Orthorhombic CsRb3Pb2Sb4 from first principles

This crystal was built from Cs2PtBi2 (Cmcm; itself a constructed crystal) by replacing 75% of the Cs by Rb in an ordered pattern, then replacing Bi by Sb, then replacing Pt by Pb.

How was it computed?
The geometry is from r2SCAN (VASP, 500 eV cutoff) under symmetry constraints. Single-point runs followed with SCAN (VASP). Values from PBEsol (VASP) and the machine-learned potential MACE-MPA-0 follow a separate relaxation.

Computing times, on virtual CPUs of a shared Intel Xeon server
Method | k-points | One run
r2SCAN (VASP) | 5×5×5 | not given
r2SCAN (GPAW) | 5×5×5 | 38 min on 8 CPUs
PBEsol (VASP) | 5×5×5 | not given
SCAN (VASP) | 5×5×5 | not given
TASK (VASP) | 5×5×5 | not given
MACE-MPA-0 | n/a | under 1 s on 1 CPU
One run is the wall time to compute the 10-atom cell from scratch, at fixed geometry with those k-points, plus any analysis of its bands, orbitals and charges, which differs between methods.

The cell's proportions changed by 45% as it relaxed. The density of states is a broadened average over interpolated bands, and can be 20% or more from the value at the Fermi level itself.

Where are the atoms?
Orthorhombic, Amm2 (No. 38), with a = 6.291 Å, b = 7.124 Å, c = 19.834 Å
Rb 2b (1/2, 0, 0.2156), 2a (0, 0, 0.7858), 2a (0, 0, 0.4253)
Cs 2b (1/2, 0, 0.5722)
Pb 4c (0.250, 0, 0.9989)
Sb 4e (1/2, 0.302, 0.3721), 4d (0, 0.196, 0.1295)

What is known of its stability?
At 0 K, MACE-MPA-0 finds a vibration that is very soft or unstable.

What does the calculation predict?
Method | Formation energy (eV/atom) | Volume per atom (Å³) | Density of states at E_F (states/eV per atom)
r2SCAN | −0.405 | 44.44 | 0.76
PBEsol | −0.276 | 41.70 | 0.73
MACE-MPA-0 | −0.259 | 45.81 | n/a
SCAN | n/a | n/a | 0.84

It has no band gap in r2SCAN, and the states at the Fermi level are mainly Sb p. With 7×7×6 k-points in place of 5×5×5, r2SCAN gives a density of states at E_F of 0.85 states/eV per atom.